Relaxed surfaces of RuCoGa (P63/mmc)

Miller indices refer to the conventional cell with roughly a = 4.1 Å, c = 5.1 Å. A slab's termination, or an adsorbate's site, needn't be the most stable one. Unless it was free, the lattice is the bulk crystal's, which may come from another functional.

A (11-20) slab (10 Co, 10 Ga and 10 Ru atoms, net moment 29.4 μB), relaxed in r2SCAN with the first 6 atoms held:
30
Lattice="5.3017 0 0 0 7.1472 0 0 0 22.6729" pbc="T T F"
Co 1.325 1.191 11.336
Ga 3.976 1.191 11.336
Ru 0 3.574 11.336
Ru 2.651 3.574 11.336
Ga 1.325 5.956 11.336
Co 3.976 5.956 11.336
Co 1.325 1.239 7.145
Ga 3.976 1.32 7.05
Ga 1.325 5.827 7.05
Co 3.976 5.909 7.145
Ru 0 3.574 7.427
Ru 2.651 3.574 7.427
Ru 0 0 9.099
Ru 2.651 0 9.099
Ga 1.325 2.328 9.302
Co 3.976 2.375 9.293
Co 1.325 4.773 9.293
Ga 3.976 4.819 9.302
Ga 1.325 2.328 13.371
Co 3.976 2.375 13.38
Co 1.325 4.773 13.38
Ga 3.976 4.819 13.371
Ru 0 0 13.574
Ru 2.651 0 13.574
Ru 0 3.574 15.246
Ru 2.651 3.574 15.246
Co 1.325 1.239 15.528
Co 3.976 5.909 15.528
Ga 3.976 1.32 15.623
Ga 1.325 5.827 15.623

A (0001) slab (12 Co, 12 Ga and 12 Ru atoms, net moment 33.1 μB), relaxed in r2SCAN with the first 14 atoms held:
36
Lattice="4.1264 0 0 0 7.1472 0 0 0 30.3251" pbc="T T F"
Ru 0 0 12.512
Ru 2.063 3.574 12.512
Co 2.063 1.191 13.837
Ga 0 2.382 13.837
Co 0 4.765 13.837
Ga 2.063 5.956 13.837
Ru 0 0 15.163
Ru 2.063 3.574 15.163
Ga 2.063 1.191 16.488
Co 0 2.382 16.488
Ga 0 4.765 16.488
Co 2.063 5.956 16.488
Ru 0 0 17.813
Ru 2.063 3.574 17.813
Ru 0 7.132 7.413
Ga 2.063 5.813 8.128
Ga 0 2.416 8.243
Co 2.063 1.111 8.883
Co 0 4.778 8.956
Ru 2.063 3.535 9.658
Ru 0 7.144 9.895
Co 0 2.392 10.723
Co 2.063 5.914 10.682
Ga 2.063 1.188 11.382
Ga 0 4.749 11.413
Ga 0 2.386 18.944
Ga 2.063 5.972 18.913
Co 2.063 1.181 19.602
Co 0 4.807 19.643
Ru 2.063 3.576 20.43
Ru 0 0.038 20.667
Co 0 2.463 21.442
Co 2.063 5.942 21.369
Ga 2.063 1.158 22.082
Ga 0 4.908 22.197
Ru 2.063 3.589 22.912

A (10-12) slab (10 Co, 10 Ga and 10 Ru atoms, net moment 29.2 μB), relaxed in r2SCAN with the first 10 atoms held:
30
Lattice="4.1264 0 0 0 8.8989 0 0 0 23.6459" pbc="T T F"
Co 0 0.456 10.049
Ga 2.063 4.905 10.049
Co 2.063 2.992 11.468
Ga 0 7.441 11.468
Ru 2.063 0.288 11.823
Ru 0 4.738 11.823
Ga 0 2.035 12.178
Co 2.063 6.484 12.178
Co 0 0.121 13.597
Ga 2.063 4.571 13.597
Ga 0 4.48 7.371
Co 2.063 0.143 7.588
Ga 0 7.721 7.65
Ru 0 1.65 7.693
Co 2.063 3.216 7.74
Ru 2.063 5.969 7.66
Ga 2.063 1.582 9.53
Co 0 6.051 9.488
Ru 0 3.187 9.745
Ru 2.063 7.616 9.673
Ru 0 6.289 13.901
Ru 2.063 1.86 13.972
Ga 2.063 7.894 14.116
Co 0 3.425 14.158
Co 2.063 6.26 15.906
Ga 0 1.755 15.996
Ru 2.063 3.506 15.986
Ru 0 7.826 15.953
Co 2.063 0.433 16.058
Ga 0 4.996 16.275

A (10-10) slab (6 Co, 6 Ga and 6 Ru atoms, net moment 17.4 μB), relaxed in r2SCAN with the first 6 atoms held:
18
Lattice="4.1264 0 0 0 5.3017 0 0 0 23.9496" pbc="T T F"
Ga 2.063 1.325 10.784
Co 2.063 3.976 10.784
Ru 0 0 11.975
Ru 0 2.651 11.975
Co 2.063 1.325 13.166
Ga 2.063 3.976 13.166
Ga 0 1.325 7.22
Co 0 3.976 7.272
Ru 2.063 0.006 8.385
Ru 2.063 2.645 8.385
Co 0 1.325 9.632
Ga 0 3.976 9.594
Co 0 3.976 14.318
Ga 0 1.325 14.356
Ru 2.063 2.657 15.565
Ru 2.063 5.296 15.565
Co 0 1.325 16.677
Ga 0 3.976 16.73

A (21-30) slab (16 Co, 16 Ga and 16 Ru atoms, net moment 46.8 μB), relaxed in r2SCAN with the first 20 atoms held:
48
Lattice="5.3017 0 0 0 10.9175 0 0 0 24.7753" pbc="T T F"
Ru 0 4.679 10.362
Ru 2.651 4.679 10.362
Co 1.325 2.339 10.812
Ga 3.976 2.339 10.812
Ga 1.325 0 11.262
Co 3.976 0 11.262
Ru 0 8.578 11.712
Ru 2.651 8.578 11.712
Co 1.325 6.239 12.163
Ga 3.976 6.239 12.163
Ga 1.325 3.899 12.613
Co 3.976 3.899 12.613
Ru 0 1.56 13.063
Ru 2.651 1.56 13.063
Co 1.325 10.138 13.513
Ga 3.976 10.138 13.513
Ga 1.325 7.798 13.963
Co 3.976 7.798 13.963
Ru 0 5.459 14.414
Ru 2.651 5.459 14.414
Ga 1.325 10.208 7.243
Co 3.976 10.231 7.315
Ga 3.976 5.598 7.907
Ru 0.015 7.903 7.892
Ru 2.636 7.903 7.892
Co 1.325 5.414 8.061
Ga 1.325 2.993 8.422
Co 3.976 3.196 8.541
Ru 2.652 0.804 9.009
Ru 5.301 0.804 9.009
Co 1.325 9.336 9.523
Ga 3.976 9.41 9.514
Ga 1.325 6.946 9.932
Co 3.976 6.999 9.905
Ga 3.976 3.191 14.844
Co 1.325 3.139 14.871
Ga 1.325 0.727 15.261
Co 3.976 0.802 15.253
Ru 0.001 9.334 15.766
Ru 2.65 9.334 15.766
Co 1.325 6.942 16.234
Ga 3.976 7.144 16.353
Co 3.976 4.724 16.714
Ru 2.666 2.235 16.883
Ru 5.287 2.235 16.883
Ga 1.325 4.54 16.868
Co 1.325 10.824 17.46
Ga 3.976 10.847 17.532
